Relaxed structures: FeRhS4

Films of FeRhS4 were cut with (001) or (010) faces. Each has the bulk's composition, and bare surfaces. The in-plane lattice was held at the bulk's, and all atoms relaxed.

The (001) surface of FeRhS4 (P21/c), 11.0 Å film, spin-polarized, relaxed in r2SCAN:
24
Lattice="5.5496 0 0 0 5.5491 0 0 0 22.6268" pbc="T T F"
S 3.461 0.639 6.477
S 4.952 3.485 6.486
Rh 2.805 2.774 7.168
Fe 5.486 5.52 7.251
S 2.095 4.974 7.611
S 0.552 2.124 7.697
S 3.441 2.16 9.337
S 4.947 4.884 9.261
Fe 5.508 2.768 9.944
Rh 2.757 5.532 9.93
S 2.068 3.343 10.497
S 0.529 0.64 10.6
S 4.947 3.415 12.027
S 3.408 0.568 12.13
Rh 2.719 2.757 12.697
Fe 5.517 5.543 12.683
S 2.035 4.934 13.29
S 0.529 2.109 13.366
S 4.924 4.899 14.93
S 3.381 2.2 15.016
Fe 5.54 2.746 15.375
Rh 2.671 0 15.459
S 0.524 0.71 16.141
S 2.015 3.413 16.149

The (001) surface of FeRhS4 (P21/c), 11.0 Å film, spin-polarized, relaxed in PBEsol:
24
Lattice="5.4853 0 0 0 5.4825 0 0 0 22.6268" pbc="T T F"
S 3.457 0.64 6.56
S 4.863 3.469 6.57
Rh 2.767 2.735 7.254
Fe 5.412 5.448 7.335
S 2.04 4.89 7.672
S 0.561 2.078 7.766
S 3.432 2.125 9.35
S 4.884 4.811 9.271
Rh 2.724 5.463 9.946
Fe 5.45 2.732 9.963
S 2.017 3.322 10.522
S 0.538 0.664 10.63
S 4.875 3.405 11.997
S 3.396 0.581 12.104
Rh 2.689 2.722 12.681
Fe 5.448 5.473 12.664
S 1.98 4.867 13.277
S 0.529 2.069 13.356
S 4.851 4.82 14.86
S 3.373 2.149 14.955
Fe 0 2.707 15.291
Rh 2.645 5.476 15.372
S 0.55 0.728 16.057
S 1.955 3.382 16.066

The (010) surface of FeRhS4 (P21/c), 11.0 Å film, spin-polarized, relaxed in r2SCAN:
24
Lattice="5.5474 0 0 -0.0211 5.5496 0 0 0 22.6287" pbc="T T F"
S 0.597 2.049 6.479
S 2.081 4.924 6.484
Rh 2.733 2.779 7.167
Fe 0.067 0.018 7.254
S 4.968 3.439 7.613
S 3.434 0.565 7.694
S 0.662 0.587 9.267
S 2.157 3.472 9.336
Fe 2.749 0.009 9.949
Rh 5.536 2.788 9.929
S 3.337 2.113 10.507
S 4.858 5.004 10.592
S 2.084 5.004 12.036
S 0.564 2.113 12.121
Fe 5.523 0.009 12.68
Rh 2.762 2.788 12.7
S 4.931 3.472 13.293
S 3.436 0.587 13.362
S 0.66 0.565 14.934
S 2.194 3.438 15.016
Fe 2.841 0.018 15.374
Rh 5.506 2.779 15.461
S 3.371 2.049 16.149
S 4.854 4.924 16.144
